Relaxed structures from a DFT study of the reaction SiH4(g) + Cl* → SiH3* + HCl(g) (exchange with a surface group; the two bonds swap partners) at a surface Ge atom next to Si on Cl-covered Si(001)-2×1

They can include metastable forms and reference structures, such as a clean host or a free molecule. Learned potentials proposed many of the starting structures, and made any amorphous part.

A slab (Cl16GeH36Si112), relaxed in r2SCAN+rVV10 with the first 64 atoms held:
165
Lattice="15.3748 0 0 0 15.3748 0 0 0 27.5" pbc="T T F"
H 1.922 0.789 6
H 5.766 0.789 6
H 9.609 0.789 6
H 13.453 0.789 6
H 1.922 3.055 6
H 5.766 3.055 6
H 9.609 3.055 6
H 13.453 3.055 6
H 1.922 4.633 6
H 5.766 4.633 6
H 9.609 4.633 6
H 13.453 4.633 6
H 1.922 6.899 6
H 5.766 6.899 6
H 9.609 6.899 6
H 13.453 6.899 6
H 1.922 8.476 6
H 5.766 8.476 6
H 9.609 8.476 6
H 13.453 8.476 6
H 1.922 10.742 6
H 5.766 10.742 6
H 9.609 10.742 6
H 13.453 10.742 6
H 1.922 12.32 6
H 5.766 12.32 6
H 9.609 12.32 6
H 13.453 12.32 6
H 1.922 14.586 6
H 5.766 14.586 6
H 9.609 14.586 6
H 13.453 14.586 6
Si 1.922 1.922 6.968
Si 5.766 1.922 6.968
Si 9.609 1.922 6.968
Si 13.453 1.922 6.968
Si 1.922 5.766 6.968
Si 5.766 5.766 6.968
Si 9.609 5.766 6.968
Si 13.453 5.766 6.968
Si 1.922 9.609 6.968
Si 5.766 9.609 6.968
Si 9.609 9.609 6.968
Si 13.453 9.609 6.968
Si 1.922 13.453 6.968
Si 5.766 13.453 6.968
Si 9.609 13.453 6.968
Si 13.453 13.453 6.968
Si 0 1.922 8.327
Si 3.844 1.922 8.327
Si 7.687 1.922 8.327
Si 11.531 1.922 8.327
Si 0 5.766 8.327
Si 3.844 5.766 8.327
Si 7.687 5.766 8.327
Si 11.531 5.766 8.327
Si 0 9.609 8.327
Si 3.844 9.609 8.327
Si 7.687 9.609 8.327
Si 11.531 9.609 8.327
Si 0 13.453 8.327
Si 3.844 13.453 8.327
Si 7.687 13.453 8.327
Si 11.531 13.453 8.327
Si 3.874 0 9.684
Si 7.657 0 9.684
Si 11.563 0 9.683
Si 15.344 0 9.684
Si 3.873 3.843 9.683
Si 7.658 3.844 9.685
Si 11.563 3.843 9.683
Si 15.345 3.844 9.684
Si 3.874 7.687 9.685
Si 7.657 7.687 9.685
Si 11.559 7.687 9.687
Si 15.343 7.688 9.685
Si 3.873 11.532 9.683
Si 7.658 11.531 9.685
Si 11.563 11.532 9.683
Si 15.345 11.532 9.684
Si 1.922 0 10.964
Si 9.61 -0.001 10.962
Si 1.922 3.844 10.965
Si 9.612 3.843 10.964
Si 1.921 7.687 10.965
Si 9.606 7.687 10.97
Si 1.922 11.531 10.965
Si 9.612 11.532 10.964
Si 5.765 0 11.118
Si 13.453 0 11.119
Si 5.764 3.841 11.116
Si 13.454 3.842 11.118
Si 5.766 7.687 11.121
Si 13.451 7.687 11.12
Si 5.764 11.534 11.116
Si 13.454 11.532 11.117
Si 1.922 1.922 12.287
Si 9.61 1.92 12.285
Si 1.92 5.766 12.287
Si 9.608 5.763 12.292
Si 1.92 9.609 12.287
Si 9.608 9.613 12.291
Si 1.922 13.453 12.287
Si 9.61 13.453 12.287
Si 5.764 1.921 12.515
Si 13.454 1.921 12.515
Si 5.759 5.761 12.514
Si 13.453 5.763 12.515
Si 5.759 9.614 12.513
Si 13.454 9.612 12.515
Si 5.764 13.454 12.516
Si 13.453 13.453 12.516
Si 0.092 1.922 13.768
Si 3.751 1.922 13.769
Si 7.78 1.915 13.763
Si 11.439 1.921 13.766
Si 7.77 5.728 13.762
Si 0.091 5.764 13.769
Si 3.748 5.764 13.769
Si 11.442 5.76 13.771
Si 0.092 9.609 13.768
Si 3.748 9.61 13.77
Si 7.771 9.646 13.76
Si 11.442 9.615 13.77
Si 0.093 13.453 13.768
Si 3.75 13.453 13.769
Si 7.78 13.459 13.766
Si 11.439 13.454 13.768
Si 0.712 0 14.981
Si 3.131 0 14.982
Si 8.401 0 14.98
Si 10.819 0 14.981
Si 0.711 3.843 14.983
Si 3.13 3.843 14.984
Si 8.398 3.825 14.986
Si 10.818 3.838 14.985
Si 0.712 7.687 14.981
Si 3.131 7.687 14.983
Ge 8.412 7.688 14.983
Si 10.872 7.688 14.995
Si 0.711 11.531 14.982
Si 3.13 11.532 14.983
Si 8.398 11.548 14.988
Si 10.818 11.535 14.986
Cl 0.007 0 16.915
Cl 3.836 0.002 16.916
Cl 7.694 0.001 16.913
Cl 11.524 -0.001 16.914
Cl 0.005 3.842 16.916
Cl 3.834 3.844 16.917
Cl 7.684 3.829 16.914
Cl 11.529 3.833 16.916
Cl 0.012 7.687 16.917
Cl 3.83 7.687 16.916
Cl 11.581 7.693 16.922
Cl 0.004 11.53 16.916
Cl 3.833 11.531 16.917
Cl 7.693 11.541 16.919
Cl 11.522 11.534 16.919
Cl 7.657 7.701 17.015
H 9.795 5.694 18.872
H 7.523 5.645 19.712
Si 8.92 6.035 20.016
H 8.982 7.492 20.277
H 9.378 5.301 21.22

A slab (Cl15GeH35Si112), relaxed in r2SCAN+rVV10 with the first 64 atoms held:
163
Lattice="15.3748 0 0 0 15.3748 0 0 0 27.5" pbc="T T F"
H 1.922 0.789 6
H 5.766 0.789 6
H 9.609 0.789 6
H 13.453 0.789 6
H 1.922 3.055 6
H 5.766 3.055 6
H 9.609 3.055 6
H 13.453 3.055 6
H 1.922 4.633 6
H 5.766 4.633 6
H 9.609 4.633 6
H 13.453 4.633 6
H 1.922 6.899 6
H 5.766 6.899 6
H 9.609 6.899 6
H 13.453 6.899 6
H 1.922 8.476 6
H 5.766 8.476 6
H 9.609 8.476 6
H 13.453 8.476 6
H 1.922 10.742 6
H 5.766 10.742 6
H 9.609 10.742 6
H 13.453 10.742 6
H 1.922 12.32 6
H 5.766 12.32 6
H 9.609 12.32 6
H 13.453 12.32 6
H 1.922 14.586 6
H 5.766 14.586 6
H 9.609 14.586 6
H 13.453 14.586 6
Si 1.922 1.922 6.968
Si 5.766 1.922 6.968
Si 9.609 1.922 6.968
Si 13.453 1.922 6.968
Si 1.922 5.766 6.968
Si 5.766 5.766 6.968
Si 9.609 5.766 6.968
Si 13.453 5.766 6.968
Si 1.922 9.609 6.968
Si 5.766 9.609 6.968
Si 9.609 9.609 6.968
Si 13.453 9.609 6.968
Si 1.922 13.453 6.968
Si 5.766 13.453 6.968
Si 9.609 13.453 6.968
Si 13.453 13.453 6.968
Si 0 1.922 8.327
Si 3.844 1.922 8.327
Si 7.687 1.922 8.327
Si 11.531 1.922 8.327
Si 0 5.766 8.327
Si 3.844 5.766 8.327
Si 7.687 5.766 8.327
Si 11.531 5.766 8.327
Si 0 9.609 8.327
Si 3.844 9.609 8.327
Si 7.687 9.609 8.327
Si 11.531 9.609 8.327
Si 0 13.453 8.327
Si 3.844 13.453 8.327
Si 7.687 13.453 8.327
Si 11.531 13.453 8.327
Si 3.873 0 9.682
Si 7.657 0 9.684
Si 11.563 0 9.682
Si 15.344 0 9.684
Si 3.877 3.845 9.686
Si 7.657 3.843 9.684
Si 11.559 3.844 9.684
Si 15.345 3.843 9.682
Si 3.875 7.687 9.686
Si 7.656 7.687 9.685
Si 11.557 7.687 9.686
Si 15.343 7.688 9.684
Si 3.877 11.53 9.685
Si 7.658 11.532 9.684
Si 11.563 11.532 9.682
Si 15.346 11.532 9.683
Si 1.922 -0.001 10.964
Si 9.612 0 10.961
Si 1.922 3.843 10.963
Si 9.607 3.846 10.966
Si 1.921 7.687 10.963
Si 9.606 7.686 10.971
Si 1.923 11.53 10.964
Si 9.612 11.531 10.961
Si 5.763 0 11.116
Si 13.452 0 11.119
Si 5.77 3.848 11.124
Si 13.453 3.841 11.115
Si 5.767 7.687 11.124
Si 13.45 7.687 11.118
Si 5.769 11.527 11.122
Si 13.454 11.533 11.115
Si 1.921 1.921 12.286
Si 9.611 1.921 12.283
Si 1.918 5.764 12.285
Si 9.594 5.764 12.295
Si 1.921 9.609 12.286
Si 9.605 9.614 12.285
Si 1.922 13.452 12.287
Si 9.613 13.454 12.281
Si 5.763 1.921 12.513
Si 13.451 1.922 12.515
Si 5.775 5.769 12.53
Si 13.449 5.761 12.51
Si 5.774 9.606 12.525
Si 13.451 9.614 12.511
Si 5.763 13.454 12.512
Si 13.452 13.452 12.516
Si 0.091 1.921 13.766
Si 3.75 1.922 13.767
Si 7.779 1.916 13.758
Si 11.437 1.922 13.768
Si 0.087 5.763 13.765
Si 3.749 5.762 13.763
Si 7.784 5.775 13.8
Si 11.434 5.757 13.758
Si 0.088 9.61 13.764
Si 3.752 9.608 13.767
Si 7.792 9.606 13.777
Si 11.436 9.616 13.76
Si 0.092 13.452 13.766
Si 3.751 13.451 13.769
Si 7.78 13.463 13.755
Si 11.437 13.451 13.769
Si 0.712 -0.001 14.98
Si 3.131 0 14.98
Si 8.4 0.001 14.976
Si 10.818 0 14.979
Si 0.707 3.843 14.98
Si 3.127 3.843 14.98
Si 8.39 3.832 14.973
Si 10.811 3.842 14.982
Si 0.704 7.687 14.975
Si 3.12 7.684 14.968
Si 10.848 7.685 14.965
Si 0.709 11.53 14.979
Si 3.128 11.528 14.981
Si 8.388 11.542 14.961
Si 10.808 11.531 14.981
Ge 8.396 7.699 15.113
Cl 0.009 -0.001 16.915
Cl 3.834 0.001 16.916
Cl 11.52 -0.001 16.915
Cl 0.002 3.843 16.914
Cl 3.826 3.845 16.918
Cl 7.669 3.803 16.907
Cl 11.501 3.847 16.923
Cl 0.032 7.687 16.92
Cl 3.797 7.667 16.916
Cl 11.671 7.669 16.863
Cl 0.002 11.53 16.913
Cl 3.825 11.523 16.92
Cl 7.645 11.547 16.888
Cl 11.491 11.519 16.925
Cl 7.693 15.369 16.91
Si 7.959 7.855 17.456
H 6.554 8.247 17.701
H 8.888 8.889 17.962
H 8.266 6.545 18.072
